Relaxed crystal structures

Be3Fe2Si6O18 (P6/mcc), relaxed in r2SCAN+U:
{"group": "P6/mcc", "cell": {"a": 9.415, "c": 9.197}, "sites": [["Fe", "4c", "1/3", "2/3", 0.25], ["Be", "6f", 0.5, 0, 0.25], ["Si", "12l", 0.3794, 0.1063, 0], ["O", "12l", 0.3078, 0.229, 0], ["O", "24m", 0.4893, 0.135, 0.1449]]}

Zn3FeB6O13 (Cm), relaxed in r2SCAN+U:
{"group": "Cm", "cell": {"a": 7.457, "b": 10.571, "c": 6.476, "beta": 124.89}, "sites": [["Zn", "2a", 0, 0, 0], ["Zn", "4b", 0.154, 0.1542, 0.692], ["Fe", "2a", 0.7073, 0, 0.3874], ["B", "4b", 0.121, 0.3748, 0.9374], ["B", "4b", 0.3737, 0.1245, 0.4384], ["B", "4b", 0.4968, 0.2508, 0.1883], ["O", "2a", 0.01, 0, 0.7032], ["O", "2a", 0.4446, 0, 0.4093], ["O", "2a", 0.7221, 0, 0.9721], ["O", "4b", 0.0745, 0.3616, 0.1284], ["O", "4b", 0.1365, 0.1376, 0.2453], ["O", "4b", 0.2756, 0.2791, 0.9644], ["O", "4b", 0.4139, 0.1397, 0.688], ["O", "4b", 0.4988, 0.2235, 0.4125]]}

BeFeSiO4 (R-3), relaxed in r2SCAN+U:
{"group": "R-3", "cell": {"a": 13.048, "c": 9.027}, "sites": [["Si", "18f", 0.1933, 0.9822, 0.7271], ["Be", "18f", 0.1906, 0.9774, 0.4214], ["Fe", "18f", 0.1838, 0.9621, 0.0891], ["O", "18f", 0.193, 0.1065, 0.7149], ["O", "18f", 0.3322, 1.0172, 0.7301], ["O", "18f", 0.1289, 0.9203, 0.8813], ["O", "18f", 0.1252, 0.9025, 0.5782]]}

BeFeSiO4 (R3), relaxed in r2SCAN+U:
{"group": "R3", "cell": {"a": 13.272, "c": 8.855}, "sites": [["Si", "9b", 0.1994, 0.9982, 0.735], ["Si", "9b", 0.8081, 0.0238, 0.2328], ["Be", "9b", 0.1921, 0.9796, 0.4049], ["Be", "9b", 0.8035, 0.004, 0.9019], ["Fe", "9b", 0.1917, 0.9734, 0.0784], ["Fe", "9b", 0.8024, 0.0121, 0.5646], ["O", "9b", 0.2093, 0.1238, 0.7623], ["O", "9b", 0.3312, 0.0187, 0.7312], ["O", "9b", 0.1259, 0.912, 0.8729], ["O", "9b", 0.1345, 0.9442, 0.5734], ["O", "9b", 0.7852, 0.8923, 0.2691], ["O", "9b", 0.6833, 0.0199, 0.234], ["O", "9b", 0.8864, 0.1081, 0.371], ["O", "9b", 0.8692, 0.0616, 0.067]]}

Zn2BeFeSi2O8 (R3), relaxed in r2SCAN+U:
{"group": "R3", "cell": {"a": 13.557, "c": 9.085}, "sites": [["Si", "9b", 0.2051, 0.9928, 0.738], ["Si", "9b", 0.8144, 0.0216, 0.2617], ["Be", "9b", 0.1903, 0.9783, 0.4194], ["Zn", "9b", 0.8085, 0.0115, 0.9216], ["Zn", "9b", 0.8039, 0.0137, 0.5774], ["Fe", "9b", 0.1926, 0.9673, 0.096], ["O", "9b", 0.2053, 0.1123, 0.7486], ["O", "9b", 0.3373, 0.0214, 0.7313], ["O", "9b", 0.1434, 0.9209, 0.8852], ["O", "9b", 0.1392, 0.927, 0.5851], ["O", "9b", 0.7971, 0.8939, 0.2852], ["O", "9b", 0.6869, 0.0055, 0.2576], ["O", "9b", 0.8865, 0.1034, 0.4014], ["O", "9b", 0.8824, 0.0736, 0.108]]}

ZnBeFe2Si2O8 (R3), relaxed in r2SCAN+U:
{"group": "R3", "cell": {"a": 13.669, "c": 9.074}, "sites": [["Si", "9b", 0.2097, 1.0005, 0.738], ["Si", "9b", 0.8178, 0.0219, 0.2595], ["Be", "9b", 0.1905, 0.9819, 0.4184], ["Zn", "9b", 0.8073, 0.0051, 0.9209], ["Fe", "9b", 0.7922, 0.0027, 0.5751], ["Fe", "9b", 0.1957, 0.9704, 0.0963], ["O", "9b", 0.2147, 0.1211, 0.7495], ["O", "9b", 0.3392, 0.0234, 0.7308], ["O", "9b", 0.1463, 0.9273, 0.8839], ["O", "9b", 0.1418, 0.9359, 0.5862], ["O", "9b", 0.7979, 0.8941, 0.2842], ["O", "9b", 0.6931, 0.0102, 0.2537], ["O", "9b", 0.8875, 0.1029, 0.3987], ["O", "9b", 0.8841, 0.0718, 0.1044]]}

BeFeGeO4 (R3), relaxed in r2SCAN+U:
{"group": "R3", "cell": {"a": 13.568, "c": 9.087}, "sites": [["Ge", "9b", 0.199, 0.996, 0.735], ["Ge", "9b", 0.8091, 0.0262, 0.2332], ["Be", "9b", 0.1914, 0.9799, 0.4051], ["Be", "9b", 0.8042, 0.0065, 0.9036], ["Fe", "9b", 0.1903, 0.9696, 0.0785], ["Fe", "9b", 0.8032, 0.0131, 0.5665], ["O", "9b", 0.208, 0.1276, 0.7623], ["O", "9b", 0.3379, 0.0191, 0.7309], ["O", "9b", 0.1244, 0.9053, 0.8814], ["O", "9b", 0.1313, 0.939, 0.5659], ["O", "9b", 0.7866, 0.8874, 0.267], ["O", "9b", 0.6762, 0.0182, 0.2415], ["O", "9b", 0.8878, 0.108, 0.3845], ["O", "9b", 0.8741, 0.0678, 0.0602]]}

Be2Fe2GeSiO8 (R3), relaxed in r2SCAN+U:
{"group": "R3", "cell": {"a": 13.445, "c": 8.958}, "sites": [["Ge", "9b", 0.2001, 0.9992, 0.735], ["Si", "9b", 0.8081, 0.0219, 0.234], ["Be", "9b", 0.1892, 0.9809, 0.4013], ["Be", "9b", 0.7995, 0.0025, 0.9065], ["Fe", "9b", 0.1932, 0.9782, 0.082], ["Fe", "9b", 0.8002, 0.0127, 0.5616], ["O", "9b", 0.2133, 0.1336, 0.763], ["O", "9b", 0.3396, 0.0199, 0.7279], ["O", "9b", 0.1248, 0.91, 0.8845], ["O", "9b", 0.1295, 0.941, 0.5649], ["O", "9b", 0.7854, 0.8917, 0.2662], ["O", "9b", 0.6855, 0.0191, 0.242], ["O", "9b", 0.8882, 0.1027, 0.3705], ["O", "9b", 0.8662, 0.0623, 0.0689]]}

Zn5Be4Fe3Si6O24 (P1), relaxed in r2SCAN+U:
{"group": "P1", "cell": {"a": 8.318, "b": 8.334, "c": 8.305, "alpha": 108.06, "beta": 107.38, "gamma": 107.88}, "sites": [["Si", "1a", 0.9431, 0.5257, 0.7452], ["Si", "1a", 0.5292, 0.7547, 0.9341], ["Si", "1a", 0.7419, 0.953, 0.5396], ["Si", "1a", 0.0553, 0.4613, 0.2292], ["Si", "1a", 0.4752, 0.2376, 0.0693], ["Si", "1a", 0.2373, 0.0807, 0.4661], ["Be", "1a", 0.608, 0.2103, 0.4396], ["Be", "1a", 0.2062, 0.4425, 0.6082], ["Be", "1a", 0.4383, 0.6116, 0.202], ["Be", "1a", 0.7137, 0.1178, 0.9084], ["Zn", "1a", 0.1254, 0.9107, 0.7264], ["Zn", "1a", 0.9089, 0.7363, 0.1247], ["Zn", "1a", 0.3827, 0.7898, 0.554], ["Zn", "1a", 0.7787, 0.5705, 0.3866], ["Zn", "1a", 0.5665, 0.3798, 0.792], ["Fe", "1a", 0.2877, 0.8714, 0.1266], ["Fe", "1a", 0.8609, 0.1308, 0.2821], ["Fe", "1a", 0.1187, 0.2872, 0.8793], ["O", "1a", 0.9562, 0.6564, 0.6365], ["O", "1a", 0.658, 0.6434, 0.9443], ["O", "1a", 0.6436, 0.9834, 0.683], ["O", "1a", 0.0707, 0.4151, 0.7143], ["O", "1a", 0.4273, 0.7221, 0.0698], ["O", "1a", 0.706, 0.0685, 0.4168], ["O", "1a", 0.0292, 0.6619, 0.9669], ["O", "1a", 0.6647, 0.9765, 0.008], ["O", "1a", 0.9628, 0.0294, 0.6661], ["O", "1a", 0.7221, 0.3757, 0.6552], ["O", "1a", 0.3697, 0.6619, 0.7161], ["O", "1a", 0.6441, 0.7278, 0.3888], ["O", "1a", 0.0754, 0.3833, 0.3891], ["O", "1a", 0.3902, 0.3929, 0.0726], ["O", "1a", 0.3886, 0.0864, 0.3771], ["O", "1a", 0.932, 0.5784, 0.2501], ["O", "1a", 0.5877, 0.2367, 0.937], ["O", "1a", 0.248, 0.9434, 0.5675], ["O", "1a", 0.2702, 0.6074, 0.2788], ["O", "1a", 0.6217, 0.298, 0.2846], ["O", "1a", 0.3008, 0.2935, 0.62], ["O", "1a", 0.9481, 0.2779, 0.022], ["O", "1a", 0.3003, 0.0346, 0.9868], ["O", "1a", 0.0302, 0.9972, 0.2976]]}

Zn5Be4Fe3Si6O24 (P1), relaxed in r2SCAN+U:
{"group": "P1", "cell": {"a": 6.757, "b": 6.444, "c": 11.038, "alpha": 71.02, "beta": 71.36, "gamma": 90.11}, "sites": [["Si", "1a", 0.833, 0.833, 0.333], ["Si", "1a", 0.1708, 0.1704, 0.671], ["Si", "1a", 0.5137, 0.5092, 0.0131], ["Si", "1a", 0.4281, 0.9099, 0.1978], ["Si", "1a", 0.744, 0.2509, 0.5403], ["Si", "1a", 0.0674, 0.5878, 0.8783], ["Be", "1a", 0.1134, 0.2089, 0.1088], ["Be", "1a", 0.4368, 0.5426, 0.4431], ["Be", "1a", 0.7724, 0.8775, 0.7752], ["Be", "1a", 0.807, 0.7128, 0.1027], ["Zn", "1a", 0.1461, 0.0481, 0.4225], ["Zn", "1a", 0.464, 0.3746, 0.7833], ["Fe", "1a", 0.2909, 0.9094, 0.9456], ["Fe", "1a", 0.6451, 0.2761, 0.2773], ["Fe", "1a", 0.9655, 0.6018, 0.6098], ["Zn", "1a", 0.8148, 0.1686, 0.9348], ["Zn", "1a", 0.13, 0.5287, 0.2644], ["Zn", "1a", 0.4696, 0.8463, 0.6002], ["O", "1a", 0.2615, 0.4288, 0.1069], ["O", "1a", 0.587, 0.7577, 0.4374], ["O", "1a", 0.9217, 0.0928, 0.7687], ["O", "1a", 0.6615, 0.5033, 0.1053], ["O", "1a", 0.986, 0.7917, 0.4244], ["O", "1a", 0.3116, 0.1322, 0.7695], ["O", "1a", 0.5581, 0.7683, 0.9094], ["O", "1a", 0.8946, 0.0972, 0.2399], ["O", "1a", 0.2232, 0.4353, 0.578], ["O", "1a", 0.576, 0.3387, 0.9298], ["O", "1a", 0.8811, 0.6761, 0.2375], ["O", "1a", 0.2313, 0.0097, 0.5803], ["O", "1a", 0.9822, 0.2897, 0.4326], ["O", "1a", 0.312, 0.6303, 0.7786], ["O", "1a", 0.6688, 0.9207, 0.0977], ["O", "1a", 0.5834, 0.3241, 0.4527], ["O", "1a", 0.9186, 0.6605, 0.7825], ["O", "1a", 0.2626, 0.9853, 0.1128], ["O", "1a", 0.7162, 0.4093, 0.6306], ["O", "1a", 0.0202, 0.7422, 0.9738], ["O", "1a", 0.4105, 0.0803, 0.2797], ["O", "1a", 0.7017, -0.0161, 0.6335], ["O", "1a", 0.0338, 0.3211, 0.9708], ["O", "1a", 0.3663, 0.6496, 0.3021]]}
